Relaxed structures: CsAlTe2

In CsAlTe2, every Cs atom was replaced by K or Rb. Each began in the structure of CsAlTe2, and the atoms and the lattice relaxed within its symmetry.

CsAlTe2 (C2/c), relaxed in mBEEF (VASP):
{"group": "C2/c", "cell": {"a": 8.631, "b": 13.575, "c": 6.643, "beta": 114.04}, "sites": [["Al", "4e", 0, 0.4966, 0.75], ["Cs", "4e", 0, 0.1376, 0.25], ["Te", "8f", 0.1815, 0.3945, 0.1022]]}

KAlTe2 (C2/c), relaxed in r2SCAN+D3(BJ) (our DFT code):
{"group": "C2/c", "cell": {"a": 8.953, "b": 11.221, "c": 6.723, "beta": 122.32}, "sites": [["Al", "4e", 0, 0.4943, 0.75], ["K", "4e", 0, 0.1213, 0.25], ["Te", "8f", 0.1937, 0.3759, 0.1461]]}

KAlTe2 (C2/c), relaxed in mBEEF (VASP):
{"group": "C2/c", "cell": {"a": 9.431, "b": 11.396, "c": 6.832, "beta": 122.83}, "sites": [["Al", "4e", 0, 0.4945, 0.75], ["K", "4e", 0, 0.1228, 0.25], ["Te", "8f", 0.1846, 0.3812, 0.1459]]}

KAlTe2 (C2/c), relaxed in LDA (CP2K) (doubtful: it relaxed to a cell whose proportions differ from the given one's by over 8%):
{"group": "C2/c", "cell": {"a": 9.146, "b": 10.461, "c": 6.73, "beta": 123.83}, "sites": [["Al", "4e", 0, 0.4946, 0.75], ["K", "4e", 0, 0.1093, 0.25], ["Te", "8f", 0.1913, 0.3676, 0.152]]}

RbAlTe2 (C2/c), relaxed in PBEsol (our DFT code):
{"group": "C2/c", "cell": {"a": 8.303, "b": 12.355, "c": 6.517, "beta": 116.72}, "sites": [["Al", "4e", 0, 0.4957, 0.75], ["Rb", "4e", 0, 0.1307, 0.25], ["Te", "8f", 0.1967, 0.3822, 0.1202]]}

RbAlTe2 (C2/c), relaxed in r2SCAN+D3(BJ) (our DFT code):
{"group": "C2/c", "cell": {"a": 8.31, "b": 12.487, "c": 6.522, "beta": 116.88}, "sites": [["Al", "4e", 0, 0.4954, 0.75], ["Rb", "4e", 0, 0.1321, 0.25], ["Te", "8f", 0.196, 0.3837, 0.1207]]}

RbAlTe2 (C2/c), relaxed in mBEEF (VASP) (doubtful: it relaxed to a cell whose proportions differ from the given one's by over 8%):
{"group": "C2/c", "cell": {"a": 9.115, "b": 12.367, "c": 6.747, "beta": 119.51}, "sites": [["Al", "4e", 0, 0.4955, 0.75], ["Rb", "4e", 0, 0.1317, 0.25], ["Te", "8f", 0.1833, 0.3881, 0.129]]}

RbAlTe2 (C2/c), relaxed in LDA (CP2K):
{"group": "C2/c", "cell": {"a": 8.282, "b": 11.946, "c": 6.524, "beta": 118.25}, "sites": [["Al", "4e", 0, 0.4951, 0.75], ["Rb", "4e", 0, 0.129, 0.25], ["Te", "8f", 0.1981, 0.3798, 0.1272]]}

RbAlTe2 (C2/c), held on the lattice of CsAlTe2, relaxed in r2SCAN (our DFT code):
{"group": "C2/c", "cell": {"a": 8.32, "b": 13.467, "c": 6.57, "beta": 113.71}, "sites": [["Al", "4e", 0, 0.4959, 0.75], ["Rb", "4e", 0, 0.1337, 0.25], ["Te", "8f", 0.1909, 0.3918, 0.1053]]}

RbAlTe2 (C2/c), held on the lattice of CsAlTe2, relaxed in PBEsol (our DFT code):
{"group": "C2/c", "cell": {"a": 8.113, "b": 13.097, "c": 6.503, "beta": 113.91}, "sites": [["Al", "4e", 0, 0.4956, 0.75], ["Rb", "4e", 0, 0.132, 0.25], ["Te", "8f", 0.1955, 0.3875, 0.1075]]}

RbAlTe2 (C2/c), held on the lattice of CsAlTe2, relaxed in r2SCAN+D3(BJ) (our DFT code):
{"group": "C2/c", "cell": {"a": 8.163, "b": 13.269, "c": 6.533, "beta": 114.14}, "sites": [["Al", "4e", 0, 0.4956, 0.75], ["Rb", "4e", 0, 0.1342, 0.25], ["Te", "8f", 0.1939, 0.3893, 0.1077]]}

RbAlTe2 (C2/c), held on the lattice of CsAlTe2, relaxed in mBEEF (VASP):
{"group": "C2/c", "cell": {"a": 8.632, "b": 13.577, "c": 6.642, "beta": 114.06}, "sites": [["Al", "4e", 0, 0.4952, 0.75], ["Rb", "4e", 0, 0.1359, 0.25], ["Te", "8f", 0.1844, 0.3953, 0.1071]]}

RbAlTe2 (C2/c), held on the lattice of CsAlTe2, relaxed in LDA (CP2K):
{"group": "C2/c", "cell": {"a": 7.992, "b": 12.838, "c": 6.472, "beta": 114.33}, "sites": [["Al", "4e", 0, 0.4948, 0.75], ["Rb", "4e", 0, 0.1322, 0.25], ["Te", "8f", 0.1975, 0.386, 0.1105]]}
